Relaxed crystal structures

Mg4In2Ga5 (P2/m), relaxed in r2SCAN:
{"group": "P2/m", "cell": {"a": 8.46, "b": 3.081, "c": 9.296, "beta": 115.29}, "sites": [["Mg", "2m", 0.1992, 0, 0.5308], ["Mg", "2m", 0.2926, 0, 0.0073], ["In", "2n", 0.3328, 0.5, 0.3177], ["Ga", "1b", 0, 0.5, 0], ["Ga", "2n", 0.0559, 0.5, 0.7287], ["Ga", "2n", 0.4042, 0.5, 0.8048]]}

LaMgAg (P-62m), relaxed in r2SCAN:
{"group": "P-62m", "cell": {"a": 7.931, "c": 4.34}, "sites": [["La", "3f", 0.4176, 0, 0], ["Mg", "3g", 0.7651, 0, 0.5], ["Ag", "1a", 0, 0, 0], ["Ag", "2d", "1/3", "2/3", 0.5]]}

LaMgAg (P-62m), relaxed in revTPSS:
{"group": "P-62m", "cell": {"a": 7.762, "c": 4.403}, "sites": [["La", "3f", 0.4175, 0, 0], ["Mg", "3g", 0.7629, 0, 0.5], ["Ag", "1a", 0, 0, 0], ["Ag", "2d", "1/3", "2/3", 0.5]]}

Sc2Mg2Ni (I4/mmm), relaxed in r2SCAN:
{"group": "I4/mmm", "cell": {"a": 3.207, "c": 19.473}, "sites": [["Sc", "4e", 0, 0, 0.4229], ["Mg", "4e", 0, 0, 0.1959], ["Ni", "2a", 0, 0, 0]]}

MgHf2C (P63/mmc), relaxed in r2SCAN:
{"group": "P6_3/mmc", "cell": {"a": 3.277, "c": 15.638}, "sites": [["Mg", "2c", "1/3", "2/3", 0.25], ["Hf", "4f", "1/3", "2/3", 0.5789], ["C", "2a", 0, 0, 0]]}

ScMg2Zn (I4/mmm), relaxed in r2SCAN:
{"group": "I4/mmm", "cell": {"a": 4.55, "c": 15.553}, "sites": [["Sc", "4e", 0, 0, 0.1465], ["Mg", "4c", 0, 0.5, 0], ["Mg", "4e", 0, 0, 0.3583], ["Zn", "4d", 0, 0.5, 0.25]]}

ScMg2Zn (F-43m), relaxed in r2SCAN:
{"group": "F-43m", "cell": {"a": 6.785}, "sites": [["Sc", "4a", 0, 0, 0], ["Mg", "4b", 0.5, 0.5, 0.5], ["Zn", "4c", 0.25, 0.25, 0.25], ["Mg", "4d", 0.75, 0.75, 0.75]]}

BaMg6Hg4 (P-6m2), relaxed in r2SCAN:
{"group": "P-6m2", "cell": {"a": 8.134, "c": 4.573}, "sites": [["Ba", "1a", 0, 0, 0], ["Mg", "3j", 0.5336, 0.4664, 0], ["Mg", "3k", 0.2074, 0.7926, 0.5], ["Hg", "1c", "1/3", "2/3", 0], ["Hg", "3k", 0.8006, 0.1994, 0.5]]}

MgHf2 (P63/mmc), relaxed in r2SCAN:
{"group": "P6_3/mmc", "cell": {"a": 3.173, "c": 15.538}, "sites": [["Mg", "2c", "1/3", "2/3", 0.25], ["Hf", "4f", "1/3", "2/3", 0.5773]]}
